Relaxed surfaces of ZnSnAsP (I212121)

Miller indices refer to the conventional cell with roughly a = 5.8 Å, b = 5.8 Å, c = 11.7 Å. A slab's termination, or an adsorbate's site, needn't be the most stable one. Unless it was free, the lattice is the bulk crystal's, which may come from another functional.

A (102) slab (10 As, 10 P, 10 Sn and 10 Zn atoms), relaxed in r2SCAN:
40
Lattice="5.7659 0 0 0 16.2855 0 0 0 22.659" pbc="T T F"
As 5.729 5.168 7.007
P 0.02 9.105 7.044
As 5.612 13.175 6.971
P 5.694 0.949 7.145
Zn 1.025 11.13 7.598
Zn 1.182 7.219 7.708
Sn 1.197 15.141 7.725
Sn 1.158 3.007 7.754
As 3.011 11.359 9.045
Sn 4.448 9.17 9.121
Zn 4.442 0.9 9.234
Sn 4.412 5.156 9.288
P 2.883 7.157 9.302
Zn 4.553 13.301 9.27
P 3.106 15.233 9.355
As 3.041 2.928 9.473
Zn 1.489 7.118 11.228
Sn 1.592 11.244 11.236
As 0.059 1.102 11.275
P 0.187 5.111 11.33
P 0.028 13.254 11.33
Zn 1.489 3.105 11.431
As 0.059 9.121 11.384
Sn 1.592 15.264 11.423
As 3.041 7.295 13.186
P 3.106 11.275 13.304
P 2.883 3.065 13.357
Sn 4.412 5.066 13.371
Zn 4.442 9.323 13.425
Zn 4.553 13.207 13.39
Sn 4.448 1.053 13.538
As 3.011 15.149 13.614
Sn 1.158 7.216 14.905
Sn 1.197 11.368 14.934
Zn 1.182 3.004 14.951
Zn 1.025 15.378 15.061
P 5.694 9.274 15.514
P 0.02 1.117 15.615
As 5.729 5.054 15.652
As 5.612 13.333 15.688

A (102) slab with CO added as an adsorbate (20 As, 1 C, 1 O, 20 P, 20 Sn and 20 Zn atoms), relaxed in r2SCAN with the first 48 atoms held:
82
Lattice="11.5318 0 0 0 16.2855 0 0 0 22.659" pbc="T T F"
As 5.612 13.175 5.721
As 11.378 13.175 5.721
As 5.729 5.168 5.757
As 11.495 5.168 5.757
P 0.02 9.105 5.794
P 5.786 9.105 5.794
P 5.694 0.949 5.895
P 11.46 0.949 5.895
Zn 1.025 11.13 6.348
Zn 6.791 11.13 6.348
Sn 1.158 3.007 6.504
Sn 6.924 3.007 6.504
Zn 1.182 7.219 6.458
Zn 6.948 7.219 6.458
Sn 1.197 15.141 6.475
Sn 6.963 15.141 6.475
As 3.011 11.359 7.795
As 8.777 11.359 7.795
Sn 4.448 9.17 7.871
Sn 10.214 9.17 7.871
Zn 4.442 0.9 7.984
Zn 10.208 0.9 7.984
Sn 4.412 5.156 8.038
Sn 10.178 5.156 8.038
Zn 4.553 13.301 8.02
Zn 10.319 13.301 8.02
P 2.883 7.157 8.052
P 8.649 7.157 8.052
P 3.106 15.233 8.105
P 8.872 15.233 8.105
As 3.041 2.928 8.223
As 8.807 2.928 8.223
As 0.059 1.102 10.025
As 5.825 1.102 10.025
Zn 1.489 7.118 9.978
Zn 7.255 7.118 9.978
Sn 1.592 11.244 9.986
Sn 7.358 11.244 9.986
P 0.187 5.111 10.08
P 5.953 5.111 10.08
As 0.059 9.121 10.134
As 5.825 9.121 10.134
P 0.028 13.254 10.08
P 5.794 13.254 10.08
Zn 1.489 3.105 10.181
Zn 7.255 3.105 10.181
Sn 1.592 15.264 10.173
Sn 7.358 15.264 10.173
As 8.822 7.322 11.921
As 2.999 7.292 11.961
Zn 10.151 13.21 11.984
P 2.875 3.079 12.113
P 8.635 3.077 12.112
Sn 4.399 5.094 12.115
Sn 10.165 5.082 12.108
Zn 4.391 9.354 12.118
P 8.869 11.226 12.075
P 3.034 11.269 12.072
Zn 4.551 13.087 12.136
Zn 10.315 9.326 12.23
Sn 4.473 1.095 12.283
Sn 10.2 1.074 12.27
As 3.087 15.155 12.318
As 8.747 15.182 12.38
Sn 6.935 7.222 13.629
Zn 6.936 3.029 13.715
Zn 1.166 3.056 13.702
Sn 1.106 7.221 13.698
Sn 6.933 11.33 13.684
Zn 1.218 15.705 13.732
Zn 6.754 15.377 13.83
As 0.362 13.263 13.883
P 5.653 9.25 14.232
P 11.526 9.289 14.286
P 5.782 1.13 14.373
P 11.502 1.182 14.396
As 5.72 5.081 14.397
As 11.444 5.052 14.402
As 5.611 13.314 14.44
Sn 2.007 10.984 14.455
C 10.704 13.309 15.243
O 9.934 13.337 16.098

A (102) slab with CO added as an adsorbate (20 As, 1 C, 1 O, 20 P, 20 Sn and 20 Zn atoms), relaxed in r2SCAN with the first 48 atoms held:
82
Lattice="11.5318 0 0 0 16.2855 0 0 0 22.659" pbc="T T F"
As 5.612 13.175 5.721
As 11.378 13.175 5.721
As 5.729 5.168 5.757
As 11.495 5.168 5.757
P 0.02 9.105 5.794
P 5.786 9.105 5.794
P 5.694 0.949 5.895
P 11.46 0.949 5.895
Zn 1.025 11.13 6.348
Zn 6.791 11.13 6.348
Sn 1.158 3.007 6.504
Sn 6.924 3.007 6.504
Zn 1.182 7.219 6.458
Zn 6.948 7.219 6.458
Sn 1.197 15.141 6.475
Sn 6.963 15.141 6.475
As 3.011 11.359 7.795
As 8.777 11.359 7.795
Sn 4.448 9.17 7.871
Sn 10.214 9.17 7.871
Zn 4.442 0.9 7.984
Zn 10.208 0.9 7.984
Sn 4.412 5.156 8.038
Sn 10.178 5.156 8.038
Zn 4.553 13.301 8.02
Zn 10.319 13.301 8.02
P 2.883 7.157 8.052
P 8.649 7.157 8.052
P 3.106 15.233 8.105
P 8.872 15.233 8.105
As 3.041 2.928 8.223
As 8.807 2.928 8.223
As 0.059 1.102 10.025
As 5.825 1.102 10.025
Zn 1.489 7.118 9.978
Zn 7.255 7.118 9.978
Sn 1.592 11.244 9.986
Sn 7.358 11.244 9.986
P 0.187 5.111 10.08
P 5.953 5.111 10.08
As 0.059 9.121 10.134
As 5.825 9.121 10.134
P 0.028 13.254 10.08
P 5.794 13.254 10.08
Zn 1.489 3.105 10.181
Zn 7.255 3.105 10.181
Sn 1.592 15.264 10.173
Sn 7.358 15.264 10.173
As 3.041 7.284 11.93
As 8.815 7.277 11.931
P 3.108 11.272 12.05
P 2.852 3.065 12.104
P 8.654 3.066 12.111
Sn 4.404 5.053 12.11
Sn 10.198 5.056 12.127
P 8.872 11.274 12.05
Zn 4.548 13.211 12.14
Zn 10.31 13.214 12.141
Zn 4.433 9.316 12.163
Zn 10.198 9.316 12.164
Sn 4.434 1.063 12.272
Sn 10.234 1.063 12.294
As 3.006 15.155 12.367
As 8.775 15.169 12.369
Sn 6.927 7.221 13.641
Zn 6.942 3.014 13.697
Sn 1.169 7.217 13.658
Sn 1.197 11.355 13.673
Sn 6.963 11.363 13.676
Zn 1.015 15.366 13.823
Zn 6.775 15.381 13.809
Zn 1.355 3.005 13.925
P 5.771 1.129 14.35
P 5.688 9.27 14.251
P 11.455 9.266 14.252
P 0.032 1.111 14.369
As 5.721 5.069 14.394
As 11.499 5.069 14.414
As 5.613 13.325 14.439
As 11.376 13.314 14.439
C 2.518 2.986 15.717
O 2.861 2.907 16.787

A (102) slab with CO added as an adsorbate (20 As, 1 C, 1 O, 20 P, 20 Sn and 20 Zn atoms), relaxed in r2SCAN with the first 48 atoms held:
82
Lattice="11.5318 0 0 0 16.2855 0 0 0 22.659" pbc="T T F"
As 5.612 13.175 5.721
As 11.378 13.175 5.721
As 5.729 5.168 5.757
As 11.495 5.168 5.757
P 0.02 9.105 5.794
P 5.786 9.105 5.794
P 5.694 0.949 5.895
P 11.46 0.949 5.895
Zn 1.025 11.13 6.348
Zn 6.791 11.13 6.348
Sn 1.158 3.007 6.504
Sn 6.924 3.007 6.504
Zn 1.182 7.219 6.458
Zn 6.948 7.219 6.458
Sn 1.197 15.141 6.475
Sn 6.963 15.141 6.475
As 3.011 11.359 7.795
As 8.777 11.359 7.795
Sn 4.448 9.17 7.871
Sn 10.214 9.17 7.871
Zn 4.442 0.9 7.984
Zn 10.208 0.9 7.984
Sn 4.412 5.156 8.038
Sn 10.178 5.156 8.038
Zn 4.553 13.301 8.02
Zn 10.319 13.301 8.02
P 2.883 7.157 8.052
P 8.649 7.157 8.052
P 3.106 15.233 8.105
P 8.872 15.233 8.105
As 3.041 2.928 8.223
As 8.807 2.928 8.223
As 0.059 1.102 10.025
As 5.825 1.102 10.025
Zn 1.489 7.118 9.978
Zn 7.255 7.118 9.978
Sn 1.592 11.244 9.986
Sn 7.358 11.244 9.986
P 0.187 5.111 10.08
P 5.953 5.111 10.08
As 0.059 9.121 10.134
As 5.825 9.121 10.134
P 0.028 13.254 10.08
P 5.794 13.254 10.08
Zn 1.489 3.105 10.181
Zn 7.255 3.105 10.181
Sn 1.592 15.264 10.173
Sn 7.358 15.264 10.173
As 3.041 7.288 11.894
As 8.824 7.297 11.927
P 2.884 3.07 12.108
P 8.646 3.077 12.112
Sn 4.411 5.075 12.111
Sn 10.189 5.067 12.127
P 3.109 11.271 12.052
P 8.871 11.272 12.053
Zn 4.548 13.209 12.139
Zn 10.311 13.211 12.141
Zn 4.431 9.311 12.162
Zn 10.226 9.332 12.19
Sn 4.448 1.054 12.284
Sn 10.21 1.058 12.286
As 3.007 15.156 12.366
As 8.77 15.158 12.367
Sn 6.943 7.226 13.642
Zn 1.183 3.005 13.702
Zn 6.939 3.011 13.706
Sn 1.228 7.215 13.7
Sn 1.205 11.365 13.683
Sn 6.962 11.369 13.677
Zn 1.013 15.375 13.807
Zn 6.781 15.379 13.814
P 5.692 9.268 14.249
P 11.475 9.277 14.272
P 0.021 1.119 14.356
P 5.781 1.122 14.362
As 5.721 5.085 14.401
As 11.498 5.059 14.407
As 5.607 13.327 14.442
As 11.377 13.324 14.436
C 2.661 7.256 15.822
O 3.048 7.32 16.875

A (102) slab (20 As, 20 P, 20 Sn and 20 Zn atoms), relaxed in r2SCAN with the first 48 atoms held:
80
Lattice="11.5318 0 0 0 16.2855 0 0 0 22.659" pbc="T T F"
As 5.612 13.175 5.721
As 11.378 13.175 5.721
As 5.729 5.168 5.757
As 11.495 5.168 5.757
P 0.02 9.105 5.794
P 5.786 9.105 5.794
P 5.694 0.949 5.895
P 11.46 0.949 5.895
Zn 1.025 11.13 6.348
Zn 6.791 11.13 6.348
Sn 1.158 3.007 6.504
Sn 6.924 3.007 6.504
Zn 1.182 7.219 6.458
Zn 6.948 7.219 6.458
Sn 1.197 15.141 6.475
Sn 6.963 15.141 6.475
As 3.011 11.359 7.795
As 8.777 11.359 7.795
Sn 4.448 9.17 7.871
Sn 10.214 9.17 7.871
Zn 4.442 0.9 7.984
Zn 10.208 0.9 7.984
Sn 4.412 5.156 8.038
Sn 10.178 5.156 8.038
Zn 4.553 13.301 8.02
Zn 10.319 13.301 8.02
P 2.883 7.157 8.052
P 8.649 7.157 8.052
P 3.106 15.233 8.105
P 8.872 15.233 8.105
As 3.041 2.928 8.223
As 8.807 2.928 8.223
As 0.059 1.102 10.025
As 5.825 1.102 10.025
Zn 1.489 7.118 9.978
Zn 7.255 7.118 9.978
Sn 1.592 11.244 9.986
Sn 7.358 11.244 9.986
P 0.187 5.111 10.08
P 5.953 5.111 10.08
As 0.059 9.121 10.134
As 5.825 9.121 10.134
P 0.028 13.254 10.08
P 5.794 13.254 10.08
Zn 1.489 3.105 10.181
Zn 7.255 3.105 10.181
Sn 1.592 15.264 10.173
Sn 7.358 15.264 10.173
As 3.054 7.295 11.924
As 8.774 7.287 11.955
P 8.906 11.247 12.026
Zn 4.249 13.17 12.028
P 2.877 3.055 12.111
P 8.649 3.077 12.105
Sn 4.403 5.058 12.11
Sn 10.168 5.086 12.116
P 3.051 11.178 12.063
Zn 10.331 13.151 12.131
Zn 4.529 9.304 12.219
Zn 10.206 9.3 12.157
Sn 4.445 1.043 12.29
Sn 10.252 1.103 12.277
As 8.874 15.185 12.302
As 2.935 15.185 12.382
As 6.147 13.236 13.462
Sn 1.166 7.215 13.634
Zn 1.18 3.023 13.716
Zn 6.948 3.005 13.702
Sn 6.882 7.188 13.684
Sn 1.133 11.332 13.684
Zn 6.914 15.529 13.698
Zn 0.954 15.395 13.842
Sn 7.476 11.164 14.156
P 5.725 9.242 14.286
P 11.424 9.237 14.273
P 5.792 1.111 14.386
P 0 1.153 14.389
As 5.692 5.018 14.396
As 11.486 5.073 14.397
As 11.354 13.32 14.452

A (102) slab (20 As, 20 P, 20 Sn and 20 Zn atoms), relaxed in HSE06+D4 with the first 48 atoms held:
80
Lattice="11.5318 0 0 0 16.2855 0 0 0 22.659" pbc="T T F"
As 5.612 13.175 5.721
As 11.378 13.175 5.721
As 5.729 5.168 5.757
As 11.495 5.168 5.757
P 0.02 9.105 5.794
P 5.786 9.105 5.794
P 5.694 0.949 5.895
P 11.46 0.949 5.895
Zn 1.025 11.13 6.348
Zn 6.791 11.13 6.348
Sn 1.158 3.007 6.504
Sn 6.924 3.007 6.504
Zn 1.182 7.219 6.458
Zn 6.948 7.219 6.458
Sn 1.197 15.141 6.475
Sn 6.963 15.141 6.475
As 3.011 11.359 7.795
As 8.777 11.359 7.795
Sn 4.448 9.17 7.871
Sn 10.214 9.17 7.871
Zn 4.442 0.9 7.984
Zn 10.208 0.9 7.984
Sn 4.412 5.156 8.038
Sn 10.178 5.156 8.038
Zn 4.553 13.301 8.02
Zn 10.319 13.301 8.02
P 2.883 7.157 8.052
P 8.649 7.157 8.052
P 3.106 15.233 8.105
P 8.872 15.233 8.105
As 3.041 2.928 8.223
As 8.807 2.928 8.223
As 0.059 1.102 10.025
As 5.825 1.102 10.025
Zn 1.489 7.118 9.978
Zn 7.255 7.118 9.978
Sn 1.592 11.244 9.986
Sn 7.358 11.244 9.986
P 0.187 5.111 10.08
P 5.953 5.111 10.08
As 0.059 9.121 10.134
As 5.825 9.121 10.134
P 0.028 13.254 10.08
P 5.794 13.254 10.08
Zn 1.489 3.105 10.181
Zn 7.255 3.105 10.181
Sn 1.592 15.264 10.173
Sn 7.358 15.264 10.173
As 3.07 7.275 11.899
As 8.836 7.275 11.899
P 3.1 11.278 12.028
P 8.866 11.278 12.028
P 2.908 3.066 12.082
P 8.674 3.066 12.082
Sn 4.416 5.055 12.083
Sn 10.181 5.055 12.083
Zn 4.53 13.226 12.116
Zn 10.296 13.226 12.116
Zn 4.427 9.324 12.15
Zn 10.193 9.324 12.15
Sn 4.45 1.057 12.252
Sn 10.216 1.057 12.252
As 3.009 15.176 12.336
As 8.775 15.176 12.336
Sn 1.185 7.225 13.587
Sn 6.951 7.225 13.587
Zn 1.192 3.01 13.675
Zn 6.958 3.01 13.675
Sn 1.221 11.356 13.662
Sn 6.987 11.356 13.662
Zn 1.018 15.374 13.794
Zn 6.784 15.374 13.794
P 5.734 9.263 14.231
P 11.5 9.263 14.231
P 0.001 1.124 14.322
P 5.767 1.124 14.322
As 5.732 5.09 14.347
As 11.498 5.09 14.347
As 5.618 13.3 14.417
As 11.384 13.3 14.417

A (102) slab with CO added as an adsorbate (20 As, 1 C, 1 O, 20 P, 20 Sn and 20 Zn atoms), relaxed in HSE06+D4 with the first 48 atoms held:
82
Lattice="11.5318 0 0 0 16.2855 0 0 0 22.659" pbc="T T F"
As 5.612 13.175 5.721
As 11.378 13.175 5.721
As 5.729 5.168 5.757
As 11.495 5.168 5.757
P 0.02 9.105 5.794
P 5.786 9.105 5.794
P 5.694 0.949 5.895
P 11.46 0.949 5.895
Zn 1.025 11.13 6.348
Zn 6.791 11.13 6.348
Sn 1.158 3.007 6.504
Sn 6.924 3.007 6.504
Zn 1.182 7.219 6.458
Zn 6.948 7.219 6.458
Sn 1.197 15.141 6.475
Sn 6.963 15.141 6.475
As 3.011 11.359 7.795
As 8.777 11.359 7.795
Sn 4.448 9.17 7.871
Sn 10.214 9.17 7.871
Zn 4.442 0.9 7.984
Zn 10.208 0.9 7.984
Sn 4.412 5.156 8.038
Sn 10.178 5.156 8.038
Zn 4.553 13.301 8.02
Zn 10.319 13.301 8.02
P 2.883 7.157 8.052
P 8.649 7.157 8.052
P 3.106 15.233 8.105
P 8.872 15.233 8.105
As 3.041 2.928 8.223
As 8.807 2.928 8.223
As 0.059 1.102 10.025
As 5.825 1.102 10.025
Zn 1.489 7.118 9.978
Zn 7.255 7.118 9.978
Sn 1.592 11.244 9.986
Sn 7.358 11.244 9.986
P 0.187 5.111 10.08
P 5.953 5.111 10.08
As 0.059 9.121 10.134
As 5.825 9.121 10.134
P 0.028 13.254 10.08
P 5.794 13.254 10.08
Zn 1.489 3.105 10.181
Zn 7.255 3.105 10.181
Sn 1.592 15.264 10.173
Sn 7.358 15.264 10.173
As 3.084 7.316 11.895
As 8.791 7.281 11.937
P 8.787 11.281 12.044
Zn 4.372 13.219 11.965
P 2.893 3.076 12.085
P 8.662 3.079 12.09
Sn 4.395 5.074 12.071
Sn 10.162 5.084 12.076
Zn 10.147 9.365 12.097
P 3.084 11.233 12.06
Zn 10.288 13.113 12.103
Sn 4.43 1.075 12.238
Sn 10.236 1.102 12.248
Zn 4.545 9.349 12.216
As 8.854 15.18 12.289
As 2.98 15.2 12.355
Sn 1.18 7.23 13.561
Zn 1.178 3.03 13.684
Zn 6.935 3.059 13.674
Sn 6.902 7.219 13.652
Sn 1.179 11.331 13.679
Zn 6.98 15.712 13.713
As 6.156 13.249 13.822
Zn 0.978 15.378 13.806
P 11.452 9.247 14.208
P 11.521 1.139 14.336
As 5.676 5.071 14.348
As 11.488 5.101 14.337
P 5.806 9.284 14.253
P 5.707 1.189 14.362
Sn 7.797 10.988 14.419
As 11.366 13.299 14.416
C 4.916 13.323 15.147
O 4.109 13.372 15.952

A (102) slab with CO added as an adsorbate (20 As, 1 C, 1 O, 20 P, 20 Sn and 20 Zn atoms), relaxed in HSE06+D4 with the first 48 atoms held:
82
Lattice="11.5318 0 0 0 16.2855 0 0 0 22.659" pbc="T T F"
As 5.612 13.175 5.721
As 11.378 13.175 5.721
As 5.729 5.168 5.757
As 11.495 5.168 5.757
P 0.02 9.105 5.794
P 5.786 9.105 5.794
P 5.694 0.949 5.895
P 11.46 0.949 5.895
Zn 1.025 11.13 6.348
Zn 6.791 11.13 6.348
Sn 1.158 3.007 6.504
Sn 6.924 3.007 6.504
Zn 1.182 7.219 6.458
Zn 6.948 7.219 6.458
Sn 1.197 15.141 6.475
Sn 6.963 15.141 6.475
As 3.011 11.359 7.795
As 8.777 11.359 7.795
Sn 4.448 9.17 7.871
Sn 10.214 9.17 7.871
Zn 4.442 0.9 7.984
Zn 10.208 0.9 7.984
Sn 4.412 5.156 8.038
Sn 10.178 5.156 8.038
Zn 4.553 13.301 8.02
Zn 10.319 13.301 8.02
P 2.883 7.157 8.052
P 8.649 7.157 8.052
P 3.106 15.233 8.105
P 8.872 15.233 8.105
As 3.041 2.928 8.223
As 8.807 2.928 8.223
As 0.059 1.102 10.025
As 5.825 1.102 10.025
Zn 1.489 7.118 9.978
Zn 7.255 7.118 9.978
Sn 1.592 11.244 9.986
Sn 7.358 11.244 9.986
P 0.187 5.111 10.08
P 5.953 5.111 10.08
As 0.059 9.121 10.134
As 5.825 9.121 10.134
P 0.028 13.254 10.08
P 5.794 13.254 10.08
Zn 1.489 3.105 10.181
Zn 7.255 3.105 10.181
Sn 1.592 15.264 10.173
Sn 7.358 15.264 10.173
As 3.068 7.272 11.905
As 8.84 7.263 11.905
P 3.098 11.279 12.029
P 8.864 11.279 12.029
P 2.885 3.066 12.074
P 8.677 3.064 12.085
Sn 4.406 5.046 12.074
Sn 10.197 5.045 12.093
Zn 4.425 9.324 12.148
Zn 10.189 9.321 12.149
Zn 4.528 13.229 12.114
Zn 10.29 13.232 12.116
Sn 4.434 1.066 12.239
Sn 10.23 1.064 12.26
As 3.006 15.177 12.339
As 8.774 15.188 12.34
Sn 1.183 7.22 13.595
Sn 6.944 7.224 13.581
Zn 6.951 3.011 13.669
Sn 1.213 11.355 13.655
Sn 6.981 11.361 13.658
Zn 1.328 3.007 13.848
Zn 1.012 15.368 13.801
Zn 6.773 15.382 13.792
P 5.731 9.265 14.228
P 11.497 9.261 14.228
P 0.009 1.12 14.33
P 5.745 1.134 14.316
As 5.724 5.088 14.339
As 11.503 5.086 14.357
As 5.614 13.305 14.416
As 11.378 13.296 14.417
C 2.604 2.982 15.701
O 3.03 2.906 16.732
